Relaxed structures from a DFT study of these cases:
- a regular Si-Si bond with added F near the interface of Si4O5N2 on Si(001)
- a regular Si-Si bond near the interface of Si4O5N2 on Si(001)

They can include metastable forms and reference structures, such as a clean host or a free molecule. Learned potentials proposed many of the starting structures, and made any amorphous part.

A periodic cell (FH6N22O54Si154, charge -1), relaxed in r2SCAN:
237
Lattice="11.5491 0 0 0 11.5491 0 -0.5436 -0.5228 28.8671" pbc="T T T"
O 10.911 7.296 0.158
O 0.395 11.346 0.288
O 3.3 11.318 0.312
Si 10.3 11.415 0.493
Si 9.297 3.841 0.564
O 5.141 6.023 0.58
Si 4.566 7.534 0.644
Si 4.943 11.25 0.622
Si 2.194 3.557 0.651
Si 5.195 3.282 0.824
Si 9.467 7.449 1.002
Si 2.268 7.588 1.011
Si 1.844 11.348 1.113
Si 9.557 1.784 1.8
O 5.554 8.072 1.823
Si 5.466 5.238 2.029
Si 1.788 5.525 2.015
Si 9.548 9.58 1.958
Si 5.48 1.453 2.128
Si 1.834 1.823 2.224
Si 9.374 5.516 2.22
Si 5.529 9.66 2.282
Si 1.813 9.422 2.375
Si 7.579 1.712 3.251
Si 11.347 1.852 3.402
Si 7.384 5.607 3.404
Si 11.397 5.557 3.42
Si 7.61 9.649 3.386
Si 3.644 5.558 3.499
Si 11.333 9.453 3.511
Si 3.691 1.718 3.626
Si 3.684 9.561 3.736
Si 7.488 3.645 4.708
Si 7.49 7.607 4.701
Si 7.575 -0.07 4.815
Si 11.369 3.697 4.844
Si 11.347 7.495 4.809
Si 11.356 11.445 4.781
Si 3.693 3.682 4.907
Si 3.691 7.508 4.873
Si 3.635 11.443 5.051
Si 9.399 3.696 6.137
Si 9.398 7.53 6.133
Si 9.468 -0.111 6.19
Si 1.733 3.677 6.221
Si 5.647 3.667 6.195
Si 1.726 7.53 6.185
Si 5.634 7.553 6.184
Si 5.652 11.421 6.222
Si 1.659 11.431 6.253
Si 5.646 5.612 7.537
Si 9.404 5.615 7.521
Si 1.704 9.47 7.537
Si 9.433 9.475 7.514
Si 1.718 1.784 7.605
Si 5.623 1.772 7.581
Si 9.439 1.8 7.553
Si 1.737 5.615 7.566
Si 5.6 9.477 7.557
Si 3.68 1.756 8.905
Si 7.53 1.758 8.939
Si 11.346 1.789 8.937
Si 3.697 5.621 8.893
Si 7.528 5.624 8.942
Si 11.335 5.617 8.903
Si 3.635 9.492 8.883
Si 7.524 9.485 8.917
Si 11.348 9.482 8.907
Si 3.681 3.675 10.248
Si 3.639 7.557 10.249
Si 7.511 -0.155 10.325
Si 3.634 -0.141 10.284
Si 11.335 -0.14 10.293
Si -0.182 3.694 10.29
Si 7.515 3.68 10.277
Si 7.523 7.57 10.285
Si 11.337 7.56 10.252
Si 9.432 3.643 11.62
Si 1.768 3.656 11.634
Si 5.589 3.686 11.632
Si 1.685 7.492 11.631
Si 5.581 7.65 11.608
Si 9.451 7.607 11.634
Si 5.561 -0.154 11.668
Si 9.441 -0.163 11.685
Si 1.697 -0.112 11.664
F 3.498 9.454 11.909
Si 9.478 5.613 12.849
Si 5.539 5.695 12.852
Si 5.565 1.76 13.018
Si 1.735 5.567 12.967
Si 1.967 9.46 12.958
Si 1.725 1.771 13.062
Si 9.441 1.756 13.057
Si 5.633 9.526 13.146
Si 9.494 9.492 13.094
Si 7.515 5.773 14.054
Si -0.221 5.434 14.267
Si 3.686 5.687 14.311
Si -0.047 9.421 14.331
Si 7.481 1.724 14.387
Si 3.668 1.809 14.435
Si -0.192 1.703 14.455
Si 7.59 9.628 14.513
Si 3.736 9.464 14.612
Si 7.337 3.854 15.298
Si -0.114 7.386 15.513
Si 7.542 7.554 15.597
Si 3.612 3.812 15.744
Si -0.177 -0.271 15.794
Si -0.267 3.606 15.848
Si 3.742 -0.083 15.854
Si 3.74 7.472 15.911
Si 7.638 -0.018 16.062
Si 9.074 3.859 16.763
Si 5.627 4.44 16.805
Si 9.505 7.086 16.768
Si 1.679 6.874 16.932
Si 1.737 0.191 17.029
Si 5.791 6.791 16.952
H 1.695 1.688 17.061
Si 1.703 4.372 17.069
Si 5.594 -0.031 17.322
N 9.295 5.432 17.419
Si 9.698 -0.04 17.469
O 8.315 2.772 17.813
O 1.363 7.836 18.243
O 5.375 10.118 18.227
O 6.04 3.955 18.361
N 9.781 7.638 18.418
O 10.257 1.119 18.535
N 5.668 1.345 18.458
O 6.287 6.968 18.517
O 9.481 10.245 18.476
Si 6.909 2.608 18.627
O 1.989 3.715 18.563
Si 9.708 6.012 18.947
Si 1.848 -0.05 19.36
Si 9.392 8.94 19.421
O 11.137 5.444 19.467
N 3.563 -0.102 19.632
O 3.416 8.669 19.57
Si 4.431 9.941 19.559
Si 1.807 8.375 19.691
Si 4.548 1.319 19.806
Si 7.144 7.062 19.887
Si 10.874 1.325 20.036
N 1.051 1.491 19.968
Si 1.928 3.04 20.037
N 7.804 8.666 20.018
O 7.403 2.334 20.139
N 8.492 5.925 20.128
N 1.188 9.992 20.062
N 3.49 2.527 20.584
O 1.36 7.104 20.695
O 7.56 -0.3 20.818
Si 0.451 5.702 20.822
O 10.371 9.028 20.772
O 5.413 9.701 20.825
O 10.607 0 20.92
O 10.147 2.504 20.894
H 6.157 6.837 20.945
O 1.331 4.297 20.987
Si 7.019 9.743 21.071
Si -0.102 10.197 21.182
Si 7.049 1.186 21.25
N 5.369 1.154 21.367
Si 9.017 5.644 21.73
N 10.751 5.867 22.034
H 2.895 0.529 22.101
Si 3.878 1.615 22.083
O 8.627 4.156 22.233
Si 9.257 2.672 22.261
O 8.005 1.648 22.472
O 8.104 6.688 22.57
O 7.321 9.269 22.608
O 0.537 10.376 22.677
Si 7.232 7.815 23.318
O 5.643 7.427 23.367
O 10.188 2.45 23.556
O 3.943 2.056 23.655
H 1.268 4.743 23.73
Si 10.96 6.162 23.718
O 10.798 7.749 24.067
Si 1.009 10.894 24.164
H 7.075 4.386 24.331
N 0.862 5.465 24.31
O 3.226 8.091 24.333
O 2.517 -0.067 24.375
O 9.652 5.536 24.469
O 0.06 0.56 24.637
Si 4.707 7.514 24.685
Si 3.581 1.044 24.919
Si 10.489 1.676 24.938
N 7.835 7.751 24.922
N 0.877 9.487 25.126
N 7.109 4.954 25.166
Si 8.384 6.089 25.318
Si 10.904 8.759 25.338
O 4.916 0.276 25.42
O 4.599 6.028 25.37
O 9.788 9.921 25.422
Si 2.196 8.505 25.54
O 9.207 0.929 25.591
N 5.376 8.623 25.818
O 10.997 2.794 25.975
Si 1.349 5.553 25.965
Si 7.057 8.835 26.034
N 7.271 10.557 26.018
O 3.028 1.952 26.139
Si 5.732 5.146 26.165
O 1.812 7.081 26.216
Si 8.899 11.022 26.234
O 2.478 4.473 26.392
O 2.959 9.388 26.647
Si 5.931 -0.078 26.654
O 10.877 7.918 26.715
N 5.096 3.673 26.789
N 8.867 6.159 26.944
Si 3.402 3.29 27.016
N 0.004 5.261 27.006
Si 4.452 9.105 27.17
O 6.491 1.301 27.299
Si -0.395 3.621 27.348
O 6.292 6.038 27.412
Si 10.456 6.515 27.423
O 7.45 8.386 27.552
O 9.228 11.015 27.824
Si 6.078 2.755 27.927
Si 7.624 6.799 27.949
N 5.099 10.54 27.878
O 0.726 2.834 28.191
O 4.366 7.886 28.209
O 9.891 3.602 28.32
O 7.434 3.451 28.465
H 1.207 7.313 28.522
N 3.19 2.988 28.727

A periodic cell (FH6N22O54Si154, charge -1), relaxed in r2SCAN:
237
Lattice="11.5491 0 0 0 11.5491 0 -0.5436 -0.5228 28.8671" pbc="T T T"
O 10.909 7.283 0.154
O 0.397 11.329 0.278
O 3.308 11.302 0.303
Si 10.302 11.399 0.486
Si 2.2 3.548 0.648
Si 9.298 3.83 0.558
O 5.157 6.011 0.58
Si 4.576 7.521 0.641
Si 4.949 11.239 0.617
Si 5.2 3.273 0.818
Si 9.465 7.435 0.997
Si 2.277 7.57 1
Si 1.849 11.331 1.098
Si 9.559 1.768 1.789
O 5.561 8.059 1.822
Si 9.551 9.566 1.949
Si 5.476 5.224 2.029
Si 1.795 5.511 2.01
Si 5.486 1.442 2.119
Si 1.842 1.803 2.208
Si 9.378 5.5 2.217
Si 5.537 9.649 2.277
Si 1.821 9.406 2.36
Si 7.586 1.695 3.246
Si 11.357 1.826 3.378
Si 11.407 5.538 3.411
Si 7.392 5.583 3.409
Si 7.617 9.634 3.381
Si 3.65 5.54 3.495
Si 11.342 9.435 3.494
Si 3.695 1.698 3.614
Si 3.688 9.546 3.725
Si 7.5 3.62 4.716
Si 7.502 7.589 4.693
Si 7.584 -0.086 4.811
Si 11.386 3.664 4.816
Si 11.361 7.482 4.791
Si 11.365 11.425 4.766
Si 3.697 3.658 4.897
Si 3.698 7.494 4.861
Si 3.641 11.425 5.041
Si 9.435 3.654 6.119
Si 9.417 7.51 6.116
Si 1.735 3.643 6.206
Si 5.643 3.631 6.193
Si 1.734 7.517 6.173
Si 5.642 7.53 6.169
Si 1.665 11.414 6.243
Si 5.657 11.403 6.214
Si 9.483 11.419 6.18
Si 1.724 5.59 7.531
Si 5.65 5.586 7.518
Si 9.454 5.579 7.477
Si 1.711 9.458 7.531
Si 5.62 9.455 7.54
Si 9.453 9.454 7.498
Si 5.627 1.739 7.594
Si 1.725 1.757 7.607
Si 9.462 1.769 7.558
Si 3.672 5.562 8.848
Si 3.679 1.713 8.923
Si 7.548 1.714 8.934
Si 7.575 5.531 8.859
Si 11.355 5.615 8.913
Si 3.654 9.479 8.865
Si 7.545 9.452 8.891
Si 11.36 9.475 8.904
Si 11.367 1.759 8.956
Si 3.683 3.65 10.248
Si 3.603 7.522 10.16
Si 7.598 7.47 10.154
Si -0.168 -0.174 10.323
Si 7.52 3.643 10.258
Si -0.178 3.684 10.285
Si -0.178 7.577 10.274
Si 3.681 11.354 10.307
Si 7.531 11.352 10.311
Si 5.593 7.332 11.334
Si 1.767 3.646 11.625
Si 5.596 3.637 11.611
Si 9.43 3.635 11.609
Si 9.446 7.599 11.627
Si 1.774 -0.179 11.702
Si 9.455 -0.16 11.687
Si 5.596 -0.122 11.661
Si 1.752 7.55 11.652
F 5.781 8.592 12.34
Si 5.52 5.604 12.825
Si 9.467 5.607 12.836
Si 5.561 1.742 13.038
Si 1.743 5.576 12.955
Si 1.74 1.761 13.068
Si 9.428 1.765 13.063
Si 1.824 9.455 13.099
Si 9.425 9.498 13.092
Si 5.58 10.569 13.843
Si 7.495 5.8 14.025
Si -0.227 5.442 14.25
Si 3.681 5.689 14.298
Si -0.194 1.706 14.444
Si 7.471 1.724 14.397
Si 3.664 1.829 14.448
Si -0.154 9.429 14.388
Si 3.654 9.499 14.633
Si 7.619 9.723 14.634
Si 7.326 3.877 15.278
Si -0.141 7.376 15.526
Si 7.503 7.584 15.574
Si 3.592 3.832 15.747
Si -0.205 -0.233 15.822
Si -0.273 3.615 15.838
Si 3.685 -0.047 15.869
Si 3.711 7.479 15.88
Si 7.668 0.05 16.141
Si 9.058 3.875 16.753
Si 5.615 4.463 16.795
Si 9.46 7.1 16.761
Si 5.767 6.815 16.942
Si 1.665 6.884 16.935
Si 1.691 0.247 17.069
H 1.562 1.738 17.105
Si 1.688 4.384 17.078
Si 5.571 -0.002 17.32
N 9.283 5.446 17.412
Si 9.678 0.012 17.518
O 8.298 2.8 17.812
O 1.36 7.858 18.239
O 5.361 10.148 18.232
O 6.03 3.986 18.354
N 9.752 7.658 18.407
N 5.641 1.378 18.46
O 6.276 6.997 18.504
O 9.5 10.274 18.506
O 10.26 1.162 18.574
Si 6.89 2.634 18.626
O 1.971 3.729 18.573
Si 9.696 6.03 18.939
Si 1.827 -0.024 19.382
Si 9.382 8.957 19.425
O 11.128 5.471 19.46
N 3.546 -0.079 19.642
O 3.407 8.691 19.572
Si 4.418 9.967 19.563
Si 1.798 8.397 19.691
Si 4.531 1.343 19.811
Si 7.13 7.082 19.877
N 1.046 1.517 20.017
N 7.792 8.686 20.019
Si 10.872 1.348 20.076
O 7.39 2.352 20.136
Si 1.918 3.063 20.054
N 8.48 5.942 20.12
N 1.177 10.007 20.071
N 3.483 2.555 20.596
O 1.349 7.126 20.692
O 7.55 -0.281 20.823
Si 0.439 5.726 20.817
O 10.361 9.033 20.777
O 5.401 9.723 20.828
O 10.601 0.014 20.947
O 10.138 2.527 20.923
H 6.143 6.85 20.933
O 1.322 4.327 20.993
Si 7.006 9.763 21.073
Si 7.035 1.206 21.25
Si -0.114 10.203 21.19
N 5.357 1.171 21.37
Si 9.005 5.66 21.723
N 10.739 5.881 22.028
H 2.884 0.55 22.107
Si 3.87 1.633 22.089
O 8.607 4.178 22.238
Si 9.235 2.694 22.278
O 7.982 1.671 22.477
O 8.097 6.709 22.561
O 7.309 9.286 22.61
O 0.531 10.365 22.684
Si 7.225 7.829 23.314
O 5.638 7.432 23.363
O 10.16 2.47 23.576
O 3.939 2.064 23.665
H 1.259 4.739 23.718
Si 10.955 6.165 23.713
O 10.802 7.749 24.07
Si 1.002 10.895 24.165
H 7.068 4.395 24.315
N 0.856 5.461 24.301
O 3.222 8.094 24.332
O 2.51 -0.064 24.376
O 9.647 5.54 24.462
O 0.049 0.564 24.624
Si 4.702 7.514 24.68
Si 3.576 1.044 24.919
Si 10.48 1.677 24.941
N 7.83 7.754 24.918
N 0.874 9.492 25.135
N 7.105 4.955 25.156
Si 8.379 6.09 25.31
Si 10.903 8.759 25.34
O 4.91 0.271 25.418
O 4.595 6.027 25.363
O 9.785 9.92 25.416
Si 2.192 8.505 25.54
O 9.202 0.928 25.6
N 5.373 8.619 25.815
O 11.002 2.787 25.98
Si 1.346 5.548 25.955
Si 7.054 8.832 26.032
N 7.268 10.553 26.014
O 3.024 1.947 26.144
Si 5.729 5.144 26.155
O 1.804 7.078 26.207
Si 8.896 11.017 26.231
O 2.476 4.471 26.387
Si 5.929 -0.083 26.648
O 10.872 7.919 26.718
O 2.957 9.378 26.652
N 5.095 3.671 26.783
N 8.864 6.156 26.936
Si 3.401 3.288 27.012
N 0.002 5.258 26.999
Si 4.452 9.097 27.168
O 6.489 1.296 27.292
Si -0.392 3.619 27.347
O 6.289 6.033 27.404
Si 10.453 6.511 27.417
O 7.447 8.381 27.55
O 9.224 11 27.821
Si 6.079 2.752 27.918
Si 7.621 6.793 27.943
N 5.103 10.532 27.874
O 0.73 2.833 28.19
O 4.373 7.878 28.209
O 9.894 3.597 28.32
O 7.437 3.444 28.457
H 1.214 7.289 28.512
N 3.194 2.985 28.724

A periodic cell (FH6N22O54Si154, net moment 1 μB), relaxed in r2SCAN:
237
Lattice="11.5491 0 0 0 11.5491 0 -0.5436 -0.5228 28.8671" pbc="T T T"
O 10.906 7.29 0.156
O 0.392 11.338 0.278
O 3.303 11.31 0.304
Si 10.298 11.409 0.482
Si 2.195 3.554 0.646
Si 9.292 3.839 0.557
O 5.153 6.017 0.579
Si 4.57 7.526 0.639
Si 4.944 11.245 0.614
Si 5.195 3.279 0.816
Si 9.461 7.441 0.996
Si 2.271 7.575 0.998
Si 1.843 11.338 1.097
Si 9.553 1.777 1.786
O 5.551 8.064 1.825
Si 9.547 9.573 1.945
Si 5.47 5.229 2.026
Si 1.788 5.517 2.01
Si 5.481 1.448 2.119
Si 1.836 1.812 2.207
Si 9.372 5.508 2.217
Si 5.532 9.655 2.274
Si 1.815 9.412 2.357
Si 7.58 1.706 3.243
Si 11.35 1.837 3.375
Si 11.398 5.546 3.411
Si 7.386 5.593 3.407
Si 7.613 9.642 3.376
Si 3.644 5.548 3.492
Si 11.336 9.441 3.491
Si 3.69 1.709 3.611
Si 3.683 9.554 3.721
Si 7.492 3.632 4.715
Si 7.497 7.599 4.69
Si 7.58 -0.077 4.803
Si 11.377 3.673 4.819
Si 11.352 7.489 4.794
Si 11.36 11.434 4.758
Si 3.691 3.669 4.895
Si 3.691 7.502 4.858
Si 3.635 11.434 5.035
Si 9.425 3.665 6.123
Si 9.407 7.516 6.118
Si 1.73 3.655 6.204
Si 5.637 3.651 6.193
Si 1.728 7.52 6.17
Si 5.636 7.541 6.164
Si 1.659 11.419 6.234
Si 5.653 11.414 6.204
Si 9.479 11.425 6.17
Si 9.457 1.771 7.548
Si 1.722 5.598 7.535
Si 5.644 5.606 7.524
Si 9.448 5.588 7.485
Si 1.701 9.463 7.52
Si 5.614 9.468 7.531
Si 9.445 9.465 7.491
Si 1.715 1.763 7.594
Si 5.621 1.751 7.582
Si 3.67 1.733 8.906
Si 7.54 1.729 8.925
Si 11.36 1.77 8.947
Si 3.675 5.589 8.868
Si 7.563 5.56 8.873
Si 11.352 5.62 8.914
Si 3.645 9.495 8.85
Si 7.534 9.475 8.889
Si 11.352 9.476 8.897
Si 3.676 3.656 10.247
Si 7.6 7.514 10.165
Si 3.58 7.564 10.177
Si -0.179 -0.168 10.305
Si 3.647 -0.18 10.283
Si 7.531 -0.181 10.317
Si -0.176 3.688 10.283
Si 7.529 3.651 10.257
Si -0.186 7.581 10.271
Si 5.577 7.178 11.242
Si 5.563 -0.141 11.642
Si 5.601 3.593 11.598
Si 9.437 3.641 11.608
Si 1.766 3.653 11.626
Si 9.445 7.609 11.629
Si 1.756 -0.167 11.687
Si 9.456 -0.147 11.682
Si 1.734 7.558 11.658
F 5.878 8.39 12.611
Si 5.523 5.54 12.839
Si 9.47 5.613 12.835
Si 5.563 1.735 13.041
Si 1.741 5.581 12.956
Si 1.74 1.761 13.063
Si 9.441 1.769 13.058
Si 1.807 9.472 13.082
Si 9.428 9.515 13.085
Si 5.628 9.912 13.425
Si 7.499 5.799 14.027
Si -0.226 5.445 14.25
Si 3.681 5.683 14.299
Si -0.19 1.717 14.448
Si 3.663 1.83 14.448
Si 7.486 1.751 14.4
Si -0.156 9.426 14.399
Si 3.65 9.52 14.621
Si 7.633 9.736 14.661
Si 7.325 3.893 15.294
Si -0.133 7.373 15.528
Si 7.512 7.577 15.585
Si -0.198 -0.229 15.818
Si -0.27 3.625 15.841
Si 3.603 3.832 15.755
Si 3.701 -0.037 15.884
Si 3.731 7.483 15.877
Si 7.652 0.078 16.145
Si 9.063 3.877 16.76
Si 5.618 4.47 16.808
Si 9.474 7.101 16.769
Si 1.674 6.891 16.934
Si 5.776 6.819 16.953
Si 1.706 0.226 17.066
H 1.64 1.721 17.072
Si 1.694 4.384 17.079
Si 5.577 0.001 17.346
N 9.284 5.45 17.413
Si 9.689 0.001 17.511
O 8.296 2.795 17.807
O 1.371 7.869 18.23
O 5.365 10.145 18.234
O 6.034 3.989 18.361
N 9.755 7.661 18.409
N 5.641 1.382 18.462
O 6.278 7.005 18.51
O 9.477 10.269 18.487
O 10.26 1.156 18.555
Si 6.894 2.637 18.635
O 1.976 3.723 18.566
Si 9.695 6.032 18.946
Si 1.836 -0.028 19.392
Si 9.378 8.958 19.428
O 11.13 5.472 19.456
N 3.554 -0.079 19.636
O 3.41 8.692 19.569
Si 4.422 9.964 19.572
Si 1.801 8.397 19.692
Si 4.532 1.347 19.821
Si 7.13 7.083 19.89
N 1.045 1.511 19.993
N 7.79 8.687 20.022
Si 10.87 1.347 20.066
O 7.394 2.35 20.138
Si 1.92 3.062 20.052
N 8.479 5.943 20.122
N 1.179 10.009 20.068
N 3.481 2.553 20.597
O 1.35 7.124 20.682
O 7.549 -0.279 20.819
Si 0.437 5.725 20.82
O 10.364 9.037 20.769
O 5.404 9.723 20.833
O 10.596 0.011 20.927
O 10.139 2.526 20.91
H 6.135 6.849 20.937
O 1.318 4.322 20.984
Si 7.01 9.765 21.083
Si -0.113 10.207 21.192
Si 7.04 1.206 21.258
N 5.36 1.177 21.372
Si 9.005 5.663 21.73
N 10.739 5.885 22.027
H 2.889 0.549 22.104
Si 3.871 1.636 22.098
O 8.61 4.176 22.23
Si 9.243 2.695 22.277
O 7.993 1.669 22.478
O 8.093 6.716 22.553
O 7.315 9.29 22.615
O 0.531 10.38 22.68
Si 7.224 7.832 23.321
O 5.636 7.441 23.361
O 10.175 2.471 23.567
O 3.938 2.069 23.668
H 1.231 4.715 23.736
Si 10.954 6.17 23.717
O 10.8 7.754 24.068
Si 1.002 10.901 24.169
H 7.069 4.388 24.323
N 0.854 5.465 24.302
O 3.22 8.1 24.329
O 2.51 -0.059 24.372
O 9.639 5.543 24.453
O 0.05 0.57 24.627
Si 4.7 7.519 24.68
Si 3.574 1.047 24.926
Si 10.48 1.683 24.941
N 7.83 7.755 24.921
N 0.872 9.495 25.13
N 7.102 4.957 25.157
Si 8.376 6.091 25.313
Si 10.9 8.764 25.34
O 4.909 0.276 25.419
O 4.593 6.031 25.36
O 9.783 9.926 25.414
Si 2.191 8.51 25.538
O 9.198 0.933 25.589
N 5.372 8.623 25.816
O 10.993 2.797 25.978
Si 1.343 5.554 25.957
Si 7.052 8.836 26.035
N 7.266 10.557 26.014
O 3.019 1.95 26.146
Si 5.724 5.148 26.154
O 1.802 7.083 26.205
Si 8.893 11.024 26.227
O 2.472 4.475 26.387
Si 5.928 -0.078 26.649
O 2.955 9.385 26.649
O 10.869 7.924 26.717
N 5.091 3.675 26.782
N 8.862 6.158 26.938
Si 3.397 3.293 27.012
N 0 5.264 27.002
Si 4.449 9.103 27.167
O 6.488 1.301 27.293
Si -0.397 3.626 27.348
O 6.285 6.039 27.403
Si 10.451 6.517 27.419
O 7.446 8.385 27.552
O 9.223 11.013 27.818
Si 6.076 2.757 27.916
Si 7.617 6.796 27.942
N 5.099 10.538 27.874
O 0.725 2.836 28.188
O 4.369 7.886 28.21
O 9.892 3.605 28.325
O 7.431 3.453 28.457
H 1.207 7.297 28.511
N 3.19 2.992 28.725

A periodic cell (FH6N22O54Si154, charge +1), relaxed in r2SCAN:
237
Lattice="11.5491 0 0 0 11.5491 0 -0.5436 -0.5228 28.8671" pbc="T T T"
O 10.909 7.285 0.16
O 0.394 11.331 0.287
O 3.306 11.305 0.314
Si 10.299 11.403 0.482
Si 2.196 3.548 0.645
Si 9.295 3.835 0.558
O 5.156 6.012 0.583
Si 4.573 7.521 0.641
Si 4.947 11.24 0.613
Si 5.197 3.273 0.814
Si 9.462 7.434 0.994
Si 2.272 7.569 0.996
Si 1.846 11.332 1.101
Si 9.557 1.773 1.79
O 5.546 8.055 1.838
Si 9.548 9.565 1.945
Si 5.472 5.222 2.026
Si 1.789 5.512 2.01
Si 5.484 1.443 2.12
Si 1.838 1.806 2.21
Si 9.374 5.503 2.22
Si 5.532 9.649 2.274
Si 1.817 9.402 2.359
Si 7.583 1.7 3.242
Si 11.353 1.831 3.381
Si 11.401 5.54 3.413
Si 7.387 5.587 3.407
Si 7.615 9.635 3.374
Si 3.645 5.543 3.491
Si 11.337 9.433 3.492
Si 3.692 1.703 3.611
Si 3.684 9.548 3.724
Si 7.496 3.625 4.713
Si 7.497 7.593 4.689
Si 7.581 -0.084 4.801
Si 11.382 3.669 4.825
Si 11.354 7.48 4.796
Si 11.36 11.424 4.758
Si 3.693 3.663 4.894
Si 3.693 7.495 4.857
Si 3.634 11.429 5.035
Si 9.425 3.658 6.126
Si 9.406 7.511 6.118
Si 5.639 3.638 6.189
Si 1.738 3.651 6.212
Si 1.732 7.516 6.173
Si 5.637 7.534 6.163
Si 1.658 11.415 6.233
Si 5.653 11.408 6.199
Si 9.478 11.418 6.17
Si 1.726 5.597 7.546
Si 5.647 5.594 7.516
Si 9.45 5.584 7.487
Si 1.698 9.46 7.521
Si 5.612 9.462 7.526
Si 9.445 9.459 7.493
Si 5.622 1.741 7.579
Si 1.715 1.755 7.597
Si 9.458 1.763 7.55
Si 3.647 9.492 8.845
Si 3.672 1.722 8.902
Si 7.539 1.716 8.921
Si 11.36 1.768 8.947
Si 7.562 5.541 8.867
Si 3.685 5.573 8.867
Si 11.352 5.62 8.919
Si 7.529 9.467 8.883
Si 11.35 9.478 8.898
Si 3.671 3.64 10.248
Si 7.6 7.498 10.159
Si 3.577 7.56 10.175
Si -0.181 -0.167 10.305
Si 7.536 3.634 10.255
Si -0.178 3.685 10.284
Si -0.19 7.586 10.271
Si 3.641 11.361 10.287
Si 7.536 11.357 10.319
Si 5.578 7.21 11.27
Si 5.563 -0.129 11.646
Si 5.602 3.578 11.592
Si 9.438 3.639 11.612
Si 1.763 3.651 11.631
Si 9.443 7.6 11.64
Si 1.75 -0.163 11.69
Si 9.458 -0.147 11.688
Si 1.73 7.554 11.667
F 5.851 8.399 12.585
Si 5.523 5.529 12.831
Si 9.472 5.607 12.842
Si 1.738 5.579 12.961
Si 5.565 1.745 13.052
Si 1.737 1.762 13.067
Si 9.444 1.77 13.062
Si 1.797 9.477 13.08
Si 9.43 9.515 13.085
Si 5.617 9.921 13.43
Si 7.499 5.808 14.022
Si -0.226 5.444 14.258
Si 3.679 5.69 14.295
Si 7.492 1.763 14.404
Si -0.159 9.428 14.405
Si -0.189 1.719 14.455
Si 3.659 1.84 14.451
Si 3.64 9.529 14.626
Si 7.629 9.746 14.659
Si 7.319 3.904 15.296
Si -0.134 7.374 15.531
Si 7.506 7.585 15.586
Si -0.196 -0.227 15.823
Si 3.603 3.842 15.758
Si 3.7 -0.024 15.889
Si -0.274 3.626 15.85
Si 3.735 7.486 15.882
Si 7.652 0.089 16.147
Si 9.059 3.889 16.763
Si 5.616 4.477 16.817
Si 9.474 7.111 16.776
Si 1.671 6.899 16.941
Si 5.778 6.828 16.964
Si 1.704 0.231 17.071
H 1.635 1.726 17.064
Si 1.692 4.391 17.086
Si 5.577 0.008 17.354
N 9.281 5.46 17.413
Si 9.692 0.005 17.518
O 8.292 2.798 17.796
O 1.371 7.881 18.227
O 5.365 10.148 18.228
O 6.036 3.995 18.363
N 9.756 7.669 18.409
N 5.641 1.391 18.46
O 6.284 7.011 18.513
O 9.468 10.272 18.485
O 10.262 1.163 18.554
Si 6.895 2.64 18.638
O 1.986 3.724 18.562
Si 9.697 6.039 18.951
Si 1.841 -0.023 19.401
Si 9.376 8.964 19.435
O 11.135 5.481 19.451
N 3.558 -0.074 19.63
O 3.413 8.696 19.561
Si 4.425 9.968 19.572
Si 1.804 8.403 19.695
Si 4.534 1.353 19.826
Si 7.133 7.086 19.901
N 1.049 1.515 19.989
N 7.791 8.69 20.026
Si 10.872 1.353 20.069
O 7.402 2.349 20.135
Si 1.924 3.067 20.054
N 8.481 5.946 20.124
N 1.182 10.015 20.069
N 3.484 2.557 20.598
O 1.353 7.129 20.677
O 7.551 -0.277 20.819
Si 0.439 5.73 20.82
O 10.368 9.042 20.767
O 5.406 9.728 20.831
O 10.599 0.014 20.923
O 10.143 2.531 20.911
H 6.131 6.848 20.939
O 1.32 4.326 20.977
Si 7.011 9.768 21.09
Si -0.11 10.212 21.197
Si 7.045 1.208 21.26
N 5.365 1.183 21.371
Si 9.009 5.666 21.735
N 10.743 5.888 22.026
H 2.894 0.552 22.102
Si 3.876 1.639 22.104
O 8.612 4.179 22.23
Si 9.248 2.699 22.281
O 7.998 1.673 22.478
O 8.094 6.723 22.549
O 7.314 9.294 22.62
O 0.534 10.383 22.681
Si 7.225 7.834 23.326
O 5.639 7.441 23.363
O 10.181 2.472 23.568
O 3.944 2.068 23.672
H 1.222 4.7 23.746
Si 10.958 6.17 23.72
O 10.805 7.753 24.073
Si 1.005 10.902 24.174
H 7.067 4.388 24.323
N 0.857 5.462 24.303
O 3.223 8.1 24.331
O 2.514 -0.06 24.371
O 9.639 5.543 24.448
O 0.053 0.57 24.63
Si 4.702 7.517 24.682
Si 3.577 1.044 24.929
Si 10.483 1.682 24.943
N 7.834 7.754 24.924
N 0.876 9.495 25.133
N 7.104 4.955 25.159
Si 8.379 6.088 25.314
Si 10.904 8.764 25.345
O 4.912 0.273 25.423
O 4.594 6.029 25.362
O 9.787 9.925 25.418
Si 2.194 8.509 25.54
O 9.2 0.932 25.591
N 5.375 8.619 25.82
O 10.994 2.797 25.981
Si 1.346 5.552 25.959
Si 7.056 8.833 26.038
N 7.269 10.554 26.018
O 3.021 1.947 26.149
Si 5.726 5.146 26.155
O 1.802 7.082 26.206
Si 8.896 11.023 26.228
O 2.474 4.473 26.392
Si 5.932 -0.08 26.651
O 10.871 7.924 26.723
O 2.957 9.38 26.656
N 5.093 3.673 26.786
N 8.866 6.154 26.939
Si 3.399 3.291 27.012
N 0.004 5.262 27.006
Si 4.452 9.1 27.169
O 6.493 1.298 27.298
Si -0.395 3.625 27.349
O 6.286 6.034 27.407
Si 10.454 6.515 27.42
O 7.45 8.381 27.556
O 9.225 11.013 27.821
Si 6.079 2.754 27.915
Si 7.619 6.792 27.941
N 5.102 10.536 27.878
O 0.723 2.831 28.193
O 4.375 7.888 28.221
O 9.895 3.605 28.331
O 7.432 3.449 28.466
H 1.207 7.293 28.511
N 3.191 2.987 28.728
